Relaxed surfaces of AsCu3 (P63/mmc)

Miller indices refer to the conventional cell with roughly a = 5.3 Å, c = 4.2 Å. A slab's termination, or an adsorbate's site, needn't be the most stable one. Unless it was free, the lattice is the bulk crystal's, which may come from another functional.

A (10-10) slab (4 As and 12 Cu atoms), relaxed in RPBE:
16
Lattice="4.3308 0 0 0 5.4132 0 0 0 21.9533" pbc="T T F"
As 1.083 2.707 7.047
Cu 1.083 0 7.306
Cu 3.248 1.359 7.718
Cu 3.248 4.054 7.718
Cu 1.083 1.429 9.355
Cu 1.083 3.985 9.355
Cu 3.248 0 9.979
As 3.248 2.707 10.433
As 1.083 0 11.52
Cu 1.083 2.707 11.974
Cu 3.248 1.278 12.598
Cu 3.248 4.135 12.598
Cu 1.083 1.348 14.235
Cu 1.083 4.065 14.235
Cu 3.248 2.707 14.647
As 3.248 0 14.906

A (10-10) slab with O added as an adsorbate (8 As, 24 Cu and 1 O atoms), relaxed in RPBE with the first 16 atoms held:
33
Lattice="4.3308 5.4132 0 -4.3308 5.4132 0 0 0 21.9533" pbc="T T F"
As 1.083 2.707 5.797
As 1.083 8.12 5.797
Cu -3.248 5.413 6.056
Cu 1.083 5.413 6.056
Cu -1.083 1.359 6.468
Cu -1.083 4.054 6.468
Cu -1.083 6.772 6.468
Cu -1.083 9.468 6.468
Cu 1.083 1.429 8.105
Cu 1.083 3.985 8.105
Cu 1.083 6.842 8.105
Cu 1.083 9.398 8.105
Cu -1.083 5.413 8.729
Cu 3.248 5.413 8.729
As -1.083 2.707 9.183
As -1.083 8.12 9.183
As -3.248 5.435 10.337
As 1.083 5.404 10.336
Cu 1.083 2.708 10.605
Cu 1.083 8.125 10.698
Cu -1.139 4.112 11.38
Cu -1.028 6.725 11.383
Cu 3.193 6.725 11.383
Cu -1.027 9.525 11.38
Cu 1.083 4.324 12.787
Cu -3.248 6.514 12.801
Cu 1.083 6.872 13.098
Cu 1.083 9.378 13.099
Cu -0.922 2.715 13.55
Cu -1.244 8.128 13.55
As -1.083 5.419 13.654
As 3.249 5.419 13.654
O 1.083 2.718 13.959

A (10-10) slab with O added as an adsorbate (8 As, 24 Cu and 1 O atoms), relaxed in RPBE with the first 16 atoms held:
33
Lattice="4.3308 5.4132 0 -4.3308 5.4132 0 0 0 21.9533" pbc="T T F"
As 1.083 2.707 5.797
As 1.083 8.12 5.797
Cu -3.248 5.413 6.056
Cu 1.083 5.413 6.056
Cu -1.083 1.359 6.468
Cu -1.083 4.054 6.468
Cu -1.083 6.772 6.468
Cu -1.083 9.468 6.468
Cu 1.083 1.429 8.105
Cu 1.083 3.985 8.105
Cu 1.083 6.842 8.105
Cu 1.083 9.398 8.105
Cu -1.083 5.413 8.729
Cu 3.248 5.413 8.729
As -1.083 2.707 9.183
As -1.083 8.12 9.183
As 1.058 5.322 10.314
As -3.273 5.504 10.314
Cu 1.076 2.707 10.677
Cu 1.073 8.12 10.716
Cu 3.257 4.159 11.272
Cu -1.074 6.668 11.272
Cu -1.121 4.089 11.39
Cu 3.21 6.738 11.39
Cu 1.049 6.749 12.966
Cu 1.049 9.49 12.966
Cu -1.181 8.12 13.333
Cu -1.22 2.707 13.541
As 3.218 5.303 13.543
As -1.113 5.524 13.543
Cu 1.138 4.216 14.016
Cu -3.193 6.61 14.016
O 0.258 2.707 14.748
